Relaxed structures from a DFT study of the Σ43 (335)[1-10] symmetric tilt grain boundary in CsCl-type NiAl

They can include metastable forms and reference structures, such as a clean host or a free molecule. Learned potentials proposed many of the starting structures, and made any amorphous part.

One form of the boundary (54 Al and 54 Ni atoms), relaxed in r2SCAN:
108
Lattice="4.05 0 0 2.025 13.2787 0 0 0 24.0877" pbc="T T T"
Al 3.037 1.643 0.194
Ni 3.037 4.075 0.417
Al 3.037 6.536 0.453
Ni 3.037 8.995 0.503
Al 3.037 11.459 0.719
Ni 1.012 0.664 1.134
Al 1.012 3.151 1.518
Ni 1.012 5.611 1.613
Al 5.062 8.067 1.697
Ni 5.062 10.536 1.738
Al 5.062 12.982 2.064
Ni 3.037 2.197 2.626
Al 3.037 4.643 2.822
Ni 3.037 7.095 2.841
Al 3.037 9.574 2.902
Ni 3.037 12.084 3.097
Al 1.012 1.292 3.594
Al 1.012 6.17 4.044
Ni 1.012 3.708 4.067
Ni 5.062 8.616 4.133
Al 5.062 11.069 4.101
Ni 3.037 0.244 4.418
Al 3.037 2.732 5.103
Ni 3.037 5.271 5.177
Al 3.037 7.727 5.177
Ni 3.037 10.218 5.224
Al 3.037 12.652 5.453
Ni 5.062 11.708 6.369
Al 1.012 4.512 6.485
Ni 5.062 6.964 6.461
Al 5.062 9.386 6.485
Ni 1.012 2.051 6.658
Al 3.037 0.672 6.967
Ni 3.037 5.572 7.747
Ni 3.037 10.443 7.709
Ni 3.037 12.865 7.703
Al 3.037 8.002 7.803
Al 3.037 3.124 7.919
Al 5.062 11.432 8.708
Al 1.012 6.408 8.907
Ni 5.062 8.898 8.891
Ni 1.012 3.936 8.984
Al 1.012 1.419 9.183
Al 3.037 9.767 10.038
Ni 3.037 12.156 9.955
Al 3.037 4.875 10.145
Ni 3.037 7.297 10.101
Ni 3.037 2.423 10.348
Al 5.062 13.239 10.719
Ni 5.062 10.76 11.137
Ni 1.012 5.804 11.325
Al 5.062 8.272 11.268
Al 1.012 3.349 11.415
Ni 1.012 0.884 11.658
Al 3.037 11.635 12.238
Ni 3.037 4.283 12.547
Al 3.037 6.743 12.497
Ni 3.037 9.203 12.461
Al 3.037 1.82 12.763
Ni 5.062 12.615 13.177
Al 5.062 10.127 13.562
Al 1.012 5.212 13.741
Ni 5.062 7.668 13.657
Ni 1.012 2.742 13.782
Al 1.012 0.297 14.108
Ni 3.037 11.082 14.67
Al 3.037 3.705 14.946
Ni 3.037 6.184 14.885
Al 3.037 8.636 14.866
Ni 3.037 1.194 15.14
Al 5.062 11.986 15.638
Al 1.012 2.21 16.145
Al 5.062 7.109 16.088
Ni 5.062 9.571 16.111
Ni 1.012 4.663 16.177
Ni 3.037 13.035 16.462
Al 3.037 10.547 17.147
Al 3.037 5.552 17.22
Ni 3.037 8.008 17.221
Ni 3.037 3.061 17.268
Al 3.037 0.626 17.497
Ni 1.012 1.571 18.413
Al 1.012 3.893 18.528
Ni 1.012 6.314 18.505
Al 5.062 8.767 18.529
Ni 5.062 11.227 18.702
Al 3.037 12.607 19.01
Ni 3.037 0.414 19.747
Ni 3.037 2.836 19.753
Al 3.037 5.277 19.847
Ni 3.037 7.706 19.791
Al 3.037 10.155 19.963
Al 1.012 1.846 20.752
Ni 1.012 4.38 20.935
Al 5.062 6.871 20.951
Ni 5.062 9.343 21.028
Al 5.062 11.859 21.226
Ni 3.037 1.123 21.999
Al 3.037 3.511 22.082
Ni 3.037 5.982 22.145
Al 3.037 8.404 22.189
Ni 3.037 10.856 22.392
Al 1.012 0.039 22.763
Ni 1.012 2.518 23.181
Al 1.012 5.007 23.312
Ni 5.062 7.475 23.368
Al 5.062 9.93 23.459
Ni 5.062 12.395 23.702

One form of the boundary (58 Al and 58 Ni atoms), relaxed in r2SCAN:
116
Lattice="4.05 0 0 2.025 13.2787 0 0 0 25.9269" pbc="T T T"
Ni 3.037 0.908 0.034
Al 3.037 3.382 0.096
Ni 3.037 5.859 0.537
Al 3.037 8.288 0.88
Ni 3.037 10.743 1.091
Al 3.037 13.228 1.169
Ni 1.012 2.449 1.259
Al 1.012 4.934 1.526
Ni 5.062 7.389 1.915
Al 5.062 9.832 2.224
Ni 5.062 12.274 2.309
Al 3.037 1.488 2.381
Ni 3.037 3.882 2.373
Al 3.037 6.358 3.092
Ni 3.037 8.879 3.352
Ni 1.012 0.613 3.512
Al 3.037 11.369 3.485
Al 1.012 3.194 3.651
Al 5.062 8.072 4.408
Ni 5.062 10.54 4.633
Al 5.062 12.982 4.586
Ni 3.037 2.157 4.669
Ni 3.037 4.568 4.657
Al 1.012 5.646 5.427
Ni 3.037 7.033 5.594
Al 1.012 1.084 5.888
Al 3.037 9.459 5.89
Ni 3.037 11.928 5.912
Ni 1.012 3.405 6.003
Al 3.037 4.37 6.927
Ni 3.037 1.91 7.125
Ni 5.062 10.205 7.209
Al 5.062 12.674 7.184
Al 5.062 7.669 7.295
Ni 1.012 5.206 8.001
Ni 1.012 0.303 8.209
Al 1.012 2.764 8.257
Al 3.037 11.114 8.309
Ni 3.037 8.652 8.354
Al 3.037 6.227 8.88
Ni 3.037 3.757 9.296
Al 3.037 1.244 9.424
Ni 5.062 12.02 9.492
Al 5.062 9.562 9.563
Ni 5.062 7.138 9.839
Al 1.012 4.675 10.362
Ni 1.012 2.212 10.583
Al 3.037 12.993 10.613
Ni 3.037 10.516 10.715
Al 3.037 8.04 10.954
Ni 3.037 5.589 11.404
Al 3.037 3.118 11.662
Ni 3.037 0.624 11.762
Al 5.062 11.441 11.854
Ni 5.062 8.969 11.967
Al 1.012 6.531 12.398
Ni 1.012 4.059 12.776
Al 1.012 1.577 12.909
Ni 3.037 12.371 12.997
Al 3.037 9.896 13.06
Ni 3.037 7.42 13.5
Al 3.037 4.991 13.844
Al 3.037 0.051 14.132
Ni 3.037 2.535 14.054
Ni 5.062 10.83 14.222
Al 5.062 8.345 14.489
Ni 1.012 5.89 14.878
Al 1.012 3.447 15.188
Ni 1.012 1.005 15.272
Ni 3.037 9.397 15.337
Al 3.037 11.79 15.344
Al 3.037 6.921 16.056
Ni 3.037 4.4 16.316
Al 3.037 1.909 16.448
Ni 5.062 12.666 16.476
Al 5.062 10.085 16.614
Al 1.012 5.207 17.371
Al 1.012 0.297 17.549
Ni 1.012 2.738 17.597
Ni 3.037 8.711 17.621
Ni 3.037 11.122 17.632
Al 5.062 7.633 18.391
Ni 3.037 6.245 18.558
Ni 3.037 1.351 18.876
Al 3.037 3.82 18.854
Al 5.062 12.194 18.851
Ni 5.062 9.873 18.966
Al 3.037 8.909 19.89
Al 1.012 0.605 20.147
Ni 3.037 11.369 20.088
Ni 1.012 3.074 20.172
Al 1.012 5.609 20.259
Ni 5.062 8.073 20.965
Al 5.062 10.515 21.22
Ni 5.062 12.976 21.173
Al 3.037 2.165 21.272
Ni 3.037 4.627 21.318
Al 3.037 7.052 21.843
Ni 3.037 9.521 22.259
Al 3.037 12.035 22.388
Ni 1.012 1.259 22.455
Al 1.012 3.717 22.526
Ni 1.012 6.14 22.803
Al 5.062 8.603 23.326
Ni 5.062 11.067 23.547
Al 3.037 0.286 23.576
Ni 3.037 2.763 23.679
Al 3.037 5.239 23.918
Ni 3.037 7.69 24.368
Al 3.037 10.16 24.625
Ni 3.037 12.654 24.726
Al 1.012 1.838 24.817
Ni 1.012 4.31 24.93
Al 5.062 6.747 25.361
Ni 5.062 9.219 25.739
Al 5.062 11.702 25.873

One form of the boundary (54 Al and 54 Ni atoms), relaxed in r2SCAN:
108
Lattice="4.05 0 0 2.025 13.2787 0 0 0 24.094" pbc="T T T"
Ni 3.037 1.721 0.419
Al 3.037 4.183 0.641
Ni 3.037 6.639 0.694
Al 3.037 9.096 0.748
Ni 3.037 11.558 0.97
Al 1.012 0.786 1.402
Ni 1.012 3.231 1.786
Al 1.012 5.7 1.904
Ni 5.062 8.153 1.869
Al 5.062 10.611 2.046
Ni 5.062 13.123 2.393
Al 3.037 2.326 2.844
Ni 3.037 4.754 3.058
Al 3.037 7.215 3.1
Ni 3.037 9.655 3.129
Al 3.037 12.143 3.315
Ni 1.012 1.4 3.859
Al 1.012 3.798 4.245
Ni 1.012 6.271 4.337
Al 5.062 8.747 4.303
Ni 5.062 11.256 4.411
Al 3.037 0.503 4.853
Ni 3.037 2.899 5.4
Al 3.037 5.373 5.399
Ni 3.037 7.88 5.448
Al 3.037 10.307 5.425
Ni 3.037 12.749 5.544
Al 1.012 1.802 6.718
Ni 1.012 4.42 6.718
Al 5.062 6.972 6.718
Ni 5.062 9.432 6.718
Al 5.062 11.869 6.718
Ni 3.037 12.749 7.892
Ni 3.037 2.899 8.035
Al 3.037 5.373 8.037
Ni 3.037 7.88 7.988
Al 3.037 10.307 8.011
Al 3.037 0.503 8.583
Ni 5.062 11.256 9.025
Ni 1.012 6.271 9.098
Al 5.062 8.747 9.133
Al 1.012 3.798 9.19
Ni 1.012 1.4 9.577
Al 3.037 12.143 10.121
Al 3.037 7.215 10.335
Ni 3.037 9.655 10.306
Ni 3.037 4.754 10.378
Al 3.037 2.326 10.592
Ni 5.062 13.123 11.042
Al 5.062 10.611 11.389
Al 1.012 5.7 11.531
Ni 1.012 3.231 11.65
Ni 5.062 8.153 11.567
Al 1.012 0.786 12.034
Ni 3.037 11.558 12.466
Ni 3.037 6.639 12.741
Al 3.037 9.096 12.688
Al 3.037 4.183 12.795
Ni 3.037 1.721 13.017
Al 5.062 12.493 13.449
Ni 5.062 10.048 13.833
Ni 1.012 5.125 13.916
Al 5.062 7.578 13.951
Al 1.012 2.667 14.093
Ni 1.012 0.156 14.44
Al 3.037 10.953 14.891
Al 3.037 6.063 15.148
Ni 3.037 8.525 15.105
Ni 3.037 3.624 15.176
Al 3.037 1.136 15.362
Ni 5.062 11.878 15.906
Al 1.012 4.532 16.35
Al 5.062 9.481 16.292
Ni 5.062 7.008 16.384
Ni 1.012 2.023 16.458
Al 3.037 12.775 16.9
Al 3.037 7.906 17.446
Ni 3.037 10.38 17.447
Al 3.037 2.971 17.472
Ni 3.037 5.399 17.495
Ni 3.037 0.529 17.591
Al 1.012 1.41 18.765
Ni 1.012 3.847 18.765
Al 1.012 6.306 18.765
Ni 5.062 8.859 18.765
Al 5.062 11.477 18.765
Ni 3.037 0.529 19.939
Ni 3.037 5.399 20.035
Al 3.037 2.971 20.058
Al 3.037 7.906 20.084
Ni 3.037 10.38 20.082
Al 3.037 12.775 20.63
Ni 1.012 2.023 21.072
Ni 5.062 7.008 21.145
Al 1.012 4.532 21.18
Al 5.062 9.481 21.237
Ni 5.062 11.878 21.624
Al 3.037 1.136 22.168
Ni 3.037 3.624 22.354
Al 3.037 6.063 22.382
Ni 3.037 8.525 22.425
Al 3.037 10.953 22.639
Ni 1.012 0.156 23.089
Al 1.012 2.667 23.436
Ni 1.012 5.125 23.614
Al 5.062 7.578 23.579
Ni 5.062 10.048 23.697
Al 5.062 12.493 24.081

One form of the boundary (108 Al and 108 Ni atoms), relaxed in r2SCAN:
216
Lattice="8.0999 0 0 2.025 13.2787 0 0 0 24.1321" pbc="T T T"
Al 3.041 1.604 0.157
Al 7.083 1.606 0.169
Ni 3.047 4.035 0.382
Ni 7.079 4.046 0.378
Al 3.037 6.491 0.412
Al 7.089 6.507 0.414
Ni 3.038 8.94 0.47
Ni 7.09 8.973 0.465
Al 3.041 11.402 0.702
Al 7.088 11.43 0.751
Ni 1.009 0.619 1.099
Ni 5.066 0.736 1.318
Al 1.011 3.108 1.478
Al 5.065 3.156 1.52
Ni 1.008 5.56 1.575
Ni 5.069 5.597 1.581
Al 5.067 8.033 1.672
Al 9.111 8.025 1.654
Ni 5.061 10.485 1.749
Ni 9.119 10.496 1.729
Al 5.057 12.92 1.995
Al 9.119 12.936 2.049
Ni 3.045 2.157 2.578
Ni 7.08 2.153 2.595
Al 3.044 4.618 2.783
Al 7.085 4.619 2.791
Ni 3.03 7.07 2.806
Ni 7.097 7.072 2.813
Al 3.04 9.536 2.871
Al 7.088 9.545 2.873
Ni 3.054 12.04 3.08
Ni 7.073 12.064 3.112
Al 1.011 1.254 3.58
Al 5.065 1.314 3.721
Ni 1.014 3.683 3.994
Al 1.009 6.142 4.006
Al 5.07 6.177 4.019
Ni 5.067 3.723 4.085
Ni 5.072 8.632 4.139
Ni 9.109 8.582 4.087
Al 9.11 11.043 4.092
Al 5.065 11.06 4.159
Ni 3.036 0.183 4.304
Ni 7.089 0.203 4.394
Al 7.118 2.731 5.054
Al 3.018 2.761 5.057
Ni 3.038 5.287 5.124
Al 3.041 7.708 5.145
Ni 7.093 5.239 5.158
Al 7.09 7.676 5.16
Ni 3.001 10.149 5.181
Ni 7.127 10.121 5.19
Al 3.066 12.539 5.439
Al 7.059 12.502 5.461
Ni 9.124 6.949 6.43
Ni 9.123 11.715 6.385
Ni 5.086 2.081 6.516
Al 1.046 4.508 6.453
Al 5.035 4.552 6.475
Ni 5.056 7.03 6.454
Al 9.12 9.377 6.461
Al 5.057 9.568 6.457
Al 3.044 0.558 6.604
Ni 1.005 2.075 6.617
Al 7.092 0.706 6.87
Ni 3.038 5.55 7.739
Ni 7.086 5.629 7.703
Ni 3.009 10.485 7.681
Ni 7.115 10.509 7.676
Ni 3.012 12.934 7.676
Ni 7.121 12.957 7.679
Al 3.046 8.028 7.767
Al 7.077 8.068 7.767
Al 3.045 2.986 7.932
Al 7.085 3.177 7.86
Al 5.06 11.458 8.593
Al 9.115 11.491 8.717
Ni 5.058 8.977 8.826
Ni 3.033 0.529 8.855
Ni 1.01 3.983 8.948
Al 1.015 6.448 8.879
Al 5.06 6.467 8.884
Ni 9.116 8.929 8.882
Ni 5.068 4.001 8.952
Al 0.892 1.508 9.193
Al 5.177 1.523 9.178
Ni 3.082 12.238 9.931
Ni 7.04 12.24 9.922
Al 3.038 9.824 10.014
Al 7.087 9.833 10.012
Al 3.037 4.89 10.125
Al 7.088 4.939 10.119
Ni 3.026 7.338 10.078
Ni 7.099 7.36 10.07
Ni 7.084 2.507 10.35
Ni 3.038 2.424 10.426
Al 7.086 0 10.717
Al 5.061 13.144 11.038
Ni 9.116 10.818 11.121
Al 5.062 8.294 11.234
Ni 5.06 10.732 11.151
Ni 1.013 5.852 11.305
Ni 5.061 5.851 11.302
Al 9.112 8.323 11.255
Al 1.013 3.405 11.417
Al 5.059 3.409 11.424
Ni 5.094 0.964 11.645
Ni 0.979 0.953 11.67
Al 3.042 11.673 12.235
Al 7.084 11.675 12.223
Ni 3.046 9.233 12.444
Ni 7.078 9.244 12.448
Ni 3.035 4.305 12.531
Ni 7.087 4.339 12.536
Al 3.036 6.772 12.48
Al 7.088 6.788 12.478
Al 3.037 1.849 12.817
Al 7.084 1.877 12.768
Ni 9.116 12.66 13.165
Ni 5.059 12.543 13.384
Al 9.114 10.171 13.544
Ni 5.056 7.681 13.647
Ni 9.116 7.719 13.641
Al 5.06 10.123 13.586
Al 5.058 5.245 13.738
Al 1.014 5.254 13.72
Ni 1.006 2.783 13.795
Ni 5.064 2.793 13.815
Al 1.006 0.343 14.115
Al 5.067 0.358 14.061
Ni 7.08 11.122 14.644
Ni 3.045 11.125 14.661
Al 7.081 8.661 14.849
Al 3.036 3.734 14.939
Al 7.085 3.742 14.937
Ni 3.028 6.207 14.879
Ni 7.095 6.209 14.872
Al 3.04 8.659 14.857
Ni 7.071 1.239 15.146
Ni 3.052 1.215 15.178
Al 9.114 12.025 15.646
Al 5.06 11.964 15.787
Al 5.055 7.101 16.085
Al 9.116 7.137 16.072
Ni 9.11 9.595 16.06
Al 1.015 2.236 16.158
Al 5.06 2.219 16.225
Ni 5.053 4.647 16.205
Ni 1.016 4.696 16.153
Ni 5.058 9.555 16.151
Ni 7.088 13.095 16.37
Ni 3.036 13.076 16.46
Al 3.007 10.548 17.12
Al 7.107 10.518 17.123
Ni 7.124 3.13 17.247
Al 3.035 5.602 17.226
Al 7.084 5.57 17.211
Ni 3.032 8.039 17.224
Ni 7.087 7.992 17.19
Ni 2.998 3.157 17.256
Al 7.058 0.74 17.505
Al 3.066 0.776 17.527
Ni 1.002 1.564 18.451
Al 5.068 3.711 18.523
Al 1.005 3.902 18.527
Ni 5.069 6.249 18.52
Ni 1 6.33 18.496
Al 5.09 8.726 18.541
Al 9.079 8.77 18.519
Ni 5.039 11.198 18.582
Ni 9.12 11.203 18.683
Al 7.081 12.72 18.67
Al 3.033 12.572 18.936
Ni 3.004 0.322 19.745
Ni 7.113 0.345 19.742
Ni 3.01 2.77 19.742
Ni 7.116 2.794 19.747
Al 3.048 5.211 19.833
Al 7.078 5.25 19.833
Ni 3.039 7.65 19.769
Ni 7.087 7.729 19.805
Al 3.04 10.102 19.926
Al 7.08 10.293 19.998
Al 5.065 1.821 20.659
Al 1.01 1.788 20.783
Ni 1.009 4.35 20.948
Ni 5.067 4.301 20.892
Al 9.11 6.83 20.945
Ni 7.092 12.75 20.921
Al 5.065 6.812 20.95
Ni 5.057 9.277 21.018
Ni 9.115 9.296 21.014
Al 4.948 11.755 21.244
Al 9.233 11.771 21.259
Ni 3.085 1.039 21.988
Ni 7.043 1.041 21.997
Al 3.038 3.445 22.078
Al 7.087 3.455 22.08
Ni 3.026 5.918 22.136
Ni 7.099 5.941 22.144
Al 3.036 8.339 22.185
Al 7.088 8.388 22.191
Ni 3.041 10.772 22.416
Ni 7.087 10.855 22.492
Al 1.014 0 22.783
Al 5.063 0.135 23.104
Ni 1.009 2.461 23.187
Ni 5.065 2.547 23.217
Al 1.013 4.956 23.321
Al 5.063 4.985 23.3
Ni 5.064 7.427 23.368
Ni 9.112 7.426 23.371
Al 5.066 9.87 23.49
Al 9.112 9.874 23.483
Ni 5.031 12.314 23.711
Ni 9.146 12.326 23.736

The cleaved cell (54 Al and 54 Ni atoms), relaxed in r2SCAN:
108
Lattice="4.05 0 0 2.025 13.2787 0 0 0 37.0877" pbc="T T F"
Ni 5.063 11.7 6.916
Al 5.063 9.395 6.988
Al 3.038 0.76 7.296
Al 1.013 4.587 7.326
Ni 5.063 6.985 7.352
Ni 1.013 2.136 7.584
Ni 3.038 12.867 7.87
Ni 3.038 10.427 8.029
Al 3.038 7.976 8.152
Ni 3.038 5.564 8.402
Al 3.038 3.117 8.489
Al 5.063 11.474 9.144
Ni 5.063 8.891 9.38
Al 1.013 6.415 9.59
Ni 1.013 3.895 9.681
Al 1.013 1.331 9.764
Ni 3.038 12.226 10.322
Al 3.038 9.82 10.44
Ni 3.038 7.38 10.631
Al 3.038 4.896 10.772
Ni 3.038 2.429 10.924
Al 5.063 13.228 11.249
Ni 5.063 10.772 11.552
Al 5.063 8.303 11.778
Ni 1.013 5.816 11.936
Al 1.013 3.348 12.031
Ni 1.013 0.883 12.205
Al 3.038 11.656 12.661
Ni 3.038 9.215 12.907
Al 3.038 6.762 13.038
Ni 3.038 4.292 13.151
Al 3.038 1.81 13.319
Ni 5.063 12.6 13.683
Al 5.063 10.135 14.022
Ni 5.063 7.677 14.173
Al 1.013 5.217 14.315
Ni 1.013 2.73 14.358
Al 1.013 0.277 14.629
Ni 3.038 11.084 15.148
Ni 3.038 6.188 15.429
Al 3.038 8.643 15.357
Al 3.038 3.699 15.514
Ni 3.038 1.191 15.683
Al 5.063 11.979 16.139
Al 5.063 7.112 16.611
Ni 5.063 9.568 16.601
Al 1.013 2.198 16.695
Ni 1.013 4.658 16.728
Ni 3.038 13.026 16.982
Ni 3.038 8.012 17.732
Al 3.038 10.543 17.657
Ni 3.038 3.053 17.818
Al 3.038 5.558 17.76
Al 3.038 0.606 18.029
Ni 1.013 1.56 18.949
Ni 1.013 6.317 19.038
Al 1.013 3.886 19.064
Al 5.063 8.77 19.05
Ni 5.063 11.212 19.27
Al 3.038 12.593 19.53
Ni 3.038 0.396 20.282
Ni 3.038 2.822 20.282
Ni 3.038 7.707 20.324
Al 3.038 5.273 20.375
Al 3.038 10.157 20.517
Al 1.013 1.804 21.282
Ni 1.013 4.366 21.455
Al 5.063 6.869 21.488
Ni 5.063 9.347 21.573
Al 5.063 11.855 21.796
Ni 3.038 1.084 22.538
Al 3.038 3.483 22.578
Ni 3.038 5.963 22.678
Al 3.038 8.392 22.736
Ni 3.038 10.837 22.973
Al 1.013 0.01 23.327
Ni 1.013 2.501 23.671
Al 1.013 5.006 23.833
Ni 5.063 7.468 23.914
Al 5.063 9.927 24.046
Ni 5.063 12.372 24.315
Al 3.038 1.603 24.798
Ni 3.038 4.052 24.931
Al 3.038 6.536 25.065
Ni 3.038 8.999 25.136
Al 3.038 11.457 25.408
Ni 1.013 0.651 25.793
Al 1.013 3.145 26.059
Ni 1.013 5.628 26.255
Al 5.063 8.084 26.329
Ni 5.063 10.561 26.485
Al 5.063 12.989 26.798
Ni 3.038 2.197 27.14
Al 3.038 4.666 27.287
Ni 3.038 7.136 27.447
Al 3.038 9.595 27.538
Ni 3.038 12.065 27.815
Al 1.013 1.291 28.247
Ni 1.013 3.758 28.45
Al 1.013 6.196 28.721
Ni 5.063 8.677 28.726
Al 5.063 11.109 29.03
Ni 3.038 0.288 29.157
Al 3.038 2.761 29.513
Ni 3.038 5.22 29.534
Al 3.038 7.729 29.807
Ni 3.038 10.138 29.791
Al 3.038 12.633 30.172

The cleaved cell (54 Al and 54 Ni atoms), relaxed in r2SCAN:
108
Lattice="4.05 0 0 2.025 13.2787 0 0 0 37.0877" pbc="T T F"
Al 3.038 0.72 6.75
Ni 1.013 2.107 6.941
Ni 3.038 12.899 7.329
Al 3.038 8.058 7.604
Ni 3.038 10.42 7.663
Al 3.038 3.175 7.781
Ni 3.038 5.599 7.855
Al 5.063 11.54 8.238
Al 1.013 6.485 8.685
Ni 5.063 8.998 8.678
Ni 1.013 3.981 8.862
Al 1.013 1.373 9.095
Ni 3.038 12.19 9.627
Ni 3.038 7.339 9.941
Al 3.038 9.794 9.87
Al 3.038 4.876 10.07
Ni 3.038 2.415 10.21
Al 5.063 13.209 10.513
Ni 5.063 10.782 10.875
Ni 1.013 5.835 11.122
Al 5.063 8.304 11.059
Al 1.013 3.366 11.273
Ni 1.013 0.886 11.486
Al 3.038 11.667 11.972
Al 3.038 6.757 12.321
Ni 3.038 9.226 12.268
Ni 3.038 4.286 12.427
Al 3.038 1.813 12.593
Ni 5.063 12.602 12.97
Al 5.063 10.143 13.337
Ni 5.063 7.682 13.455
Ni 1.013 2.739 13.629
Al 1.013 5.224 13.558
Al 1.013 0.281 13.914
Ni 3.038 11.083 14.452
Ni 3.038 6.187 14.703
Al 3.038 8.641 14.664
Al 3.038 3.701 14.781
Ni 3.038 1.183 14.959
Al 5.063 11.98 15.436
Al 5.063 7.106 15.893
Ni 5.063 9.568 15.917
Al 1.013 2.195 15.969
Ni 1.013 4.652 15.991
Ni 3.038 13.025 16.268
Al 3.038 5.552 17.031
Ni 3.038 8.006 17.017
Al 3.038 10.542 16.961
Ni 3.038 3.056 17.085
Al 3.038 0.61 17.319
Ni 1.013 1.555 18.228
Al 1.013 3.88 18.331
Ni 1.013 6.307 18.315
Al 5.063 8.76 18.348
Ni 5.063 11.201 18.566
Al 3.038 12.589 18.82
Ni 3.038 0.389 19.575
Ni 3.038 2.813 19.552
Al 3.038 5.262 19.644
Ni 3.038 7.693 19.596
Al 3.038 10.149 19.807
Al 1.013 1.805 20.565
Ni 1.013 4.358 20.723
Al 5.063 6.861 20.758
Ni 5.063 9.338 20.872
Al 5.063 11.847 21.085
Ni 3.038 1.091 21.825
Al 3.038 3.483 21.857
Ni 3.038 5.966 21.934
Al 3.038 8.389 22.016
Ni 3.038 10.831 22.274
Al 1.013 0.011 22.605
Ni 1.013 2.497 22.965
Al 1.013 4.997 23.08
Ni 5.063 7.463 23.18
Al 5.063 9.922 23.328
Ni 5.063 12.376 23.591
Al 3.038 1.609 24.096
Ni 3.038 4.062 24.229
Al 3.038 6.535 24.331
Ni 3.038 8.999 24.437
Al 3.038 11.459 24.704
Ni 1.013 0.642 25.057
Al 1.013 3.129 25.338
Ni 1.013 5.598 25.45
Al 5.063 8.079 25.582
Ni 5.063 10.542 25.733
Al 5.063 12.999 26.066
Ni 3.038 2.191 26.487
Al 3.038 4.682 26.621
Ni 3.038 7.179 26.711
Al 3.038 9.618 26.884
Ni 3.038 12.109 27.11
Al 1.013 1.27 27.529
Ni 1.013 3.732 27.709
Al 1.013 6.211 27.796
Ni 5.063 8.659 27.984
Al 5.063 11.115 28.109
Ni 3.038 0.293 28.469
Al 3.038 2.74 28.872
Ni 3.038 5.231 29.053
Al 3.038 7.729 29.207
Ni 3.038 10.228 29.277
Al 3.038 12.698 29.583
Al 1.013 4.448 29.997
Ni 5.063 6.829 30.042
Al 5.063 9.296 30.338
Ni 5.063 11.654 30.313
